Relaxed structures: F-43m ScAuSn(100) on Fm-3m PbS(100)

4 cells of ScAuSn(100) on 5 of PbS(100), with [01-1] along [01-3]; the film is strained by +3.0% and +3.0% in the plane and −2.8% along its normal. The learned potential PET-MAD placed the film on the substrate, for up to three pairs of terminations. DFT then relaxed up to 6 Å on each side of the interface, with the rest of the substrate held and the rest of the film rigid, and the same atoms of each slab alone.

The interface (28 Au, 40 Pb, 40 S, 28 Sc and 28 Sn atoms), relaxed in r2SCAN+rVV10:
164
Lattice="4.2033 8.4066 0 -8.4066 4.2033 0 0 0 57.6" pbc="T T F"
Pb -2.097 2.104 6.906
Pb -6.3 6.307 6.906
Pb -2.097 6.307 6.906
Pb 2.106 6.307 6.906
Pb -2.097 10.511 6.906
S -8.4 4.211 6.953
S -4.197 4.211 6.953
S 0.006 4.211 6.953
S -4.197 8.414 6.953
S 0.006 8.414 6.953
S -2.096 2.099 9.684
Pb -4.201 4.201 9.727
Pb 0.003 4.201 9.727
S -6.3 6.302 9.684
S -2.096 6.302 9.684
S 2.107 6.302 9.684
Pb -4.201 8.404 9.727
Pb 0.003 8.404 9.727
S -2.096 10.505 9.684
Pb -4.201 12.607 9.727
S 0 0 12.836
Pb -2.102 2.102 12.836
S -4.203 4.203 12.836
S 0 4.203 12.836
Pb -6.305 6.305 12.836
Pb -2.102 6.305 12.836
Pb 2.102 6.305 12.836
S -4.203 8.407 12.836
S 0 8.407 12.836
Pb -2.102 10.508 12.836
Pb 0 0 15.809
S -2.102 2.102 15.809
Pb -4.203 4.203 15.809
Pb 0 4.203 15.809
S -6.305 6.305 15.809
S -2.102 6.305 15.809
S 2.102 6.305 15.809
Pb -4.203 8.407 15.809
Pb 0 8.407 15.809
S -2.102 10.508 15.809
S 0 0 18.781
Pb -2.102 2.102 18.781
S -4.203 4.203 18.781
S 0 4.203 18.781
Pb -6.305 6.305 18.781
Pb -2.102 6.305 18.781
Pb 2.102 6.305 18.781
S -4.203 8.407 18.781
S 0 8.407 18.781
Pb -2.102 10.508 18.781
Pb 0 0 21.753
S -2.102 2.102 21.753
Pb -4.203 4.203 21.753
Pb 0 4.203 21.753
S -6.305 6.305 21.753
S -2.102 6.305 21.753
S 2.102 6.305 21.753
Pb -4.203 8.407 21.753
Pb 0 8.407 21.753
S -2.102 10.508 21.753
Pb 2.082 6.29 24.611
Pb -2.131 6.296 24.681
S -4.158 8.43 24.706
S -0.036 8.383 24.716
Pb -2.078 10.501 24.681
Pb -2.113 2.091 24.777
S -8.344 4.208 24.808
S -4.201 4.203 24.751
S -0.046 4.214 24.801
Pb -6.302 6.323 24.787
S 2.177 6.352 27.328
S -2.069 2.001 27.604
S -6.314 6.414 27.624
Pb -0.149 4.071 27.831
Pb -8.311 4.288 27.751
Pb 0.018 8.26 27.788
Pb -4.241 8.508 27.763
Pb -4.231 4.206 27.862
S -2.246 6.332 28.149
S -1.918 10.436 28.151
Au 2.124 6.253 29.763
Sc -1.416 10.201 30.645
Sc -2.731 6.541 30.652
Au -4.143 4.146 30.849
Sn -1.696 3.076 30.909
Sn -6.6 5.23 30.907
Sn 0.036 7.475 30.981
Sn -4.175 9.258 30.983
Sc 1.087 4.05 31.086
Sc 3.21 8.442 31.092
Au -5.178 7.185 32.535
Au 1.063 9.538 32.529
Au -0.946 5.299 32.578
Au -3.172 11.426 32.581
Sc -2.039 3.183 34.086
Sn 1.126 4.145 34.117
Sc -6.277 5.136 34.09
Sn -3.089 6.246 34.07
Sc 0.06 7.399 34.111
Sn 3.164 8.381 34.119
Sc -4.175 9.324 34.114
Sn -1.024 10.479 34.068
Au 0.045 2.058 35.665
Au -4.158 4.16 35.665
Au 2.147 6.261 35.665
Au -2.057 8.363 35.665
Sn -2.057 3.109 37.232
Sc 1.096 4.16 37.232
Sn -6.26 5.211 37.232
Sc -3.107 6.261 37.232
Sn 0.045 7.312 37.232
Sc 3.197 8.363 37.232
Sn -4.158 9.414 37.232
Sc -1.006 10.465 37.232
Au -1.006 5.211 38.799
Au -5.209 7.312 38.799
Au 1.096 9.414 38.799
Au -3.107 11.516 38.799
Sc -2.057 3.109 40.366
Sn 1.096 4.16 40.366
Sc -6.26 5.211 40.366
Sn -3.107 6.261 40.366
Sc 0.045 7.312 40.366
Sn 3.197 8.363 40.366
Sc -4.158 9.414 40.366
Sn -1.006 10.465 40.366
Au 0.045 2.058 41.933
Au -4.158 4.16 41.933
Au 2.147 6.261 41.933
Au -2.057 8.363 41.933
Sn -2.057 3.109 43.5
Sc 1.096 4.16 43.5
Sn -6.26 5.211 43.5
Sc -3.107 6.261 43.5
Sn 0.045 7.312 43.5
Sc 3.197 8.363 43.5
Sn -4.158 9.414 43.5
Sc -1.006 10.465 43.5
Au -1.006 5.211 45.067
Au -5.209 7.312 45.067
Au 1.096 9.414 45.067
Au -3.107 11.516 45.067
Sc -2.061 3.102 46.633
Sn 1.096 4.161 46.605
Sc -6.256 5.219 46.635
Sn -3.108 6.263 46.606
Sc 0.049 7.321 46.635
Sn 3.197 8.365 46.606
Sc -4.163 9.407 46.633
Sn -1.005 10.466 46.605
Au 0.044 2.059 48.173
Au -4.16 4.161 48.174
Au 2.145 6.263 48.174
Au -2.057 8.364 48.173
Sc 1.294 4.062 49.652
Sc -3.316 6.368 49.653
Sc 2.989 8.47 49.653
Sc -0.807 10.367 49.652
Sn -2.141 2.946 49.892
Sn -6.18 5.377 49.899
Sn 0.125 7.478 49.899
Sn -4.242 9.251 49.892
Au -1.014 5.207 50.709
Au -3.115 11.511 50.709

The strained slab of F-43m ScAuSn(100) alone (28 Au, 28 Sc and 28 Sn atoms), relaxed in r2SCAN+rVV10:
84
Lattice="4.2033 8.4066 0 -8.4066 4.2033 0 0 0 34.56" pbc="T T F"
Au -4.158 4.158 6.968
Au 2.147 6.26 6.968
Sn -1.894 3.026 7.769
Sn -6.422 5.29 7.77
Sn -0.117 7.392 7.77
Sn -3.996 9.331 7.769
Sc 0.977 3.92 7.967
Sc -2.988 6.5 7.967
Sc 3.317 8.601 7.967
Sc -1.125 10.224 7.967
Au -1.006 5.209 9.485
Au -5.21 7.311 9.485
Au 1.095 9.412 9.485
Au -3.107 11.514 9.485
Sc -2.053 3.105 11.004
Sn 1.097 4.162 11.032
Sc -6.265 5.212 11.004
Sn -3.11 6.255 11.031
Sc 0.039 7.313 11.004
Sn 3.195 8.357 11.031
Sc -4.154 9.41 11.004
Sn -1.004 10.467 11.032
Au 0.044 2.056 12.581
Au -4.159 4.158 12.581
Au 2.146 6.26 12.581
Au -2.058 8.361 12.581
Sn -2.058 3.107 14.148
Sc 1.095 4.158 14.148
Sn -6.261 5.209 14.148
Sc -3.109 6.26 14.148
Sn 0.044 7.31 14.148
Sc 3.196 8.361 14.148
Sn -4.159 9.412 14.148
Sc -1.007 10.463 14.148
Au -1.007 5.209 15.715
Au -5.21 7.31 15.715
Au 1.095 9.412 15.715
Au -3.109 11.514 15.715
Sc -2.058 3.107 17.282
Sn 1.095 4.158 17.282
Sc -6.261 5.209 17.282
Sn -3.109 6.26 17.282
Sc 0.044 7.31 17.282
Sn 3.196 8.361 17.282
Sc -4.159 9.412 17.282
Sn -1.007 10.463 17.282
Au 0.044 2.056 18.849
Au -4.159 4.158 18.849
Au 2.146 6.26 18.849
Au -2.058 8.361 18.849
Sn -2.058 3.107 20.416
Sc 1.095 4.158 20.416
Sn -6.261 5.209 20.416
Sc -3.109 6.26 20.416
Sn 0.044 7.31 20.416
Sc 3.196 8.361 20.416
Sn -4.159 9.412 20.416
Sc -1.007 10.463 20.416
Au -1.007 5.209 21.983
Au -5.21 7.31 21.983
Au 1.095 9.412 21.983
Au -3.109 11.514 21.983
Sc -2.062 3.1 23.549
Sn 1.095 4.159 23.522
Sn -3.109 6.261 23.522
Sn 3.196 8.363 23.522
Sc -4.164 9.405 23.549
Sn -1.006 10.464 23.522
Sc -6.258 5.217 23.551
Sc 0.047 7.319 23.551
Au 0.043 2.057 25.09
Au -4.161 4.159 25.09
Au 2.144 6.261 25.09
Au -2.058 8.362 25.09
Sc 1.293 4.06 26.568
Sc -3.317 6.367 26.569
Sc 2.987 8.468 26.569
Sc -0.808 10.365 26.568
Sn -2.142 2.944 26.808
Sn -6.181 5.375 26.816
Sn 0.124 7.476 26.816
Sn -4.244 9.249 26.808
Au -1.015 5.205 27.625
Au -3.116 11.51 27.625
